Relaxed point defects in Ca3SnO (Pm-3m)

Each is one defect in a periodic cell, named by the atoms that it adds and removes. Nearby atoms may have rearranged, and its site needn't be the most stable one. Unless it was free, the lattice is the bulk crystal's, which may come from another functional.

Se in place of one O atom (Ca60O19SeSn20), relaxed in r2SCAN:
100
Lattice="4.8169 9.6338 9.6338 9.6338 -4.8169 9.6338 4.8169 9.6338 -9.6338" pbc="T T T"
Ca 7.224 7.185 -4.793
Ca 7.222 12.041 -4.582
Ca 7.224 4.818 -2.399
Ca 4.816 7.226 -2.407
O 7.229 7.224 -2.405
Ca 9.634 7.226 -2.418
Ca 7.225 9.613 -2.363
Ca 9.654 12.042 -2.364
O 7.225 12.043 -2.313
Ca 2.41 2.41 -0.233
Sn 4.831 4.835 -0.017
Sn 9.632 4.818 -0.003
Ca 7.224 7.219 -0.002
Ca 11.998 7.227 -0.023
Sn 9.627 9.634 0.007
Ca 7.225 12.042 0.025
Sn 9.63 14.445 0.008
Ca 2.404 -0.235 2.408
Se 2.407 2.408 2.409
Ca 5.051 2.407 2.41
O 7.321 2.407 2.409
Ca 9.656 2.396 2.409
O 12.043 2.403 2.41
Ca 7.265 4.834 2.409
Ca 12.001 4.8 2.409
O 7.222 7.231 2.41
Ca 9.61 7.238 2.409
O 11.945 7.227 2.409
Ca 14.215 7.227 2.406
Ca 4.839 7.269 2.41
Ca 7.234 9.637 2.408
Ca 11.999 9.658 2.409
O 7.225 12.042 2.41
O 12.036 12.04 2.41
Ca 9.631 12.051 2.409
Ca 12.029 14.429 2.409
Ca 9.609 16.817 2.409
O 12.04 16.763 2.409
Sn 4.834 -0.011 4.835
Sn 9.638 0 4.811
Ca 7.269 2.408 4.841
Ca 12.041 2.416 4.822
Sn 4.828 4.833 4.834
Sn 9.634 4.817 4.821
Sn 14.436 4.8 4.835
Ca 7.225 7.218 4.821
Ca 11.999 7.225 4.841
Sn 9.629 9.634 4.81
Sn 14.434 9.645 4.835
Ca 7.224 12.043 4.794
Ca 12.05 12.043 4.822
Sn 9.632 14.447 4.81
Sn 14.449 14.451 4.823
O 7.225 12.042 7.132
O 7.222 -2.412 7.224
Ca 9.611 -2.408 7.182
Ca 7.224 0.001 7.227
Ca 12.041 0.022 7.182
O 7.227 2.413 7.229
Ca 9.632 2.408 7.237
O 12.038 2.411 7.224
Ca 7.225 4.818 7.218
Ca 12.041 4.817 7.219
Ca 4.815 7.226 7.227
O 7.228 7.223 7.223
Ca 9.634 7.226 7.236
O 12.04 7.221 7.23
Ca 7.226 9.612 7.181
Ca 12.042 9.634 7.227
Ca 9.655 12.043 7.181
O 12.044 12.047 7.224
Ca 14.449 12.043 7.218
O 16.854 12.045 7.23
Ca 16.857 14.451 7.235
Ca 14.429 7.225 7.272
Ca 16.857 9.656 7.271
Sn 9.615 0.013 9.615
Ca 7.232 2.407 9.631
Ca 12.042 2.45 9.612
Sn 9.634 4.818 9.628
Sn 14.449 4.823 9.642
Ca 7.224 7.183 9.611
Ca 12.033 7.227 9.632
Sn 9.651 9.621 9.616
Sn 14.457 9.635 9.641
Ca 12.084 12.043 9.612
Ca 16.858 12.05 9.632
Sn 19.254 14.433 9.616
Ca 12.045 0.235 12.042
Ca 9.616 2.448 12.042
O 12.042 2.505 12.044
Ca 12.054 4.839 12.044
Ca 9.651 7.187 12.043
O 12.047 7.228 12.043
Ca 14.452 7.217 12.043
Ca 12.084 9.611 12.043
Ca 16.849 9.632 12.044
Sn 14.452 4.822 14.445
Ca 12.041 2.451 14.475
Ca 12.033 7.227 14.455
